Relaxed structures: Fm-3m LaSe(100) on I4/mmm Ba2PbO4(001)

1 cell of LaSe(100) on 1 of Ba2PbO4(001), with [01-1] along [010]; the film is strained by +0.2% and +0.2% in the plane and +0.2% along its normal. The learned potential PET-MAD placed the film on the substrate, for up to three pairs of terminations. DFT then relaxed up to 6 Å on each side of the interface, with the rest of the substrate held and the rest of the film rigid, and the same atoms of each slab alone.

The interface (6 Ba, 4 La, 12 O, 3 Pb and 4 Se atoms), relaxed in r2SCAN+rVV10:
29
Lattice="4.3103 0 0 0 4.3103 0 0 0 43.2" pbc="T T F"
O 4.304 0.004 6.55
Ba 2.155 2.153 6.767
Pb 4.308 0.002 8.677
O 4.3 2.157 8.666
O 2.152 4.306 8.669
Ba 2.148 2.151 10.6
O 4.309 0.007 10.834
O 2.155 2.155 13.133
Ba 0 0 13.376
O 2.155 0 15.294
O 0 2.155 15.294
Pb 2.155 2.155 15.294
Ba 0 0 17.211
O 2.155 2.155 17.455
O 4.288 0.012 19.756
Ba 2.154 2.159 19.986
Pb 4.298 0.004 21.937
O 4.298 2.16 22.163
O 2.143 4.294 22.26
Ba 2.141 2.101 23.991
O 4.287 0.41 24.934
La 4.287 0.252 27.016
Se 2.132 2.409 27.347
Se 4.283 0.265 30.288
La 2.128 2.42 30.444
La 4.282 0.268 33.424
Se 2.127 2.424 33.38
La 2.126 2.429 36.279
Se 4.282 0.273 36.571

The strained slab of Fm-3m LaSe(100) alone (4 La and 4 Se atoms), relaxed in r2SCAN+rVV10:
8
Lattice="4.3103 0 0 0 4.3103 0 0 0 22.4" pbc="T T F"
Se 2.119 2.435 6.503
La 4.274 0.279 6.835
Se 4.275 0.276 9.729
La 2.12 2.431 9.668
La 4.276 0.275 12.732
Se 2.12 2.43 12.687
La 2.119 2.435 15.587
Se 4.276 0.28 15.878
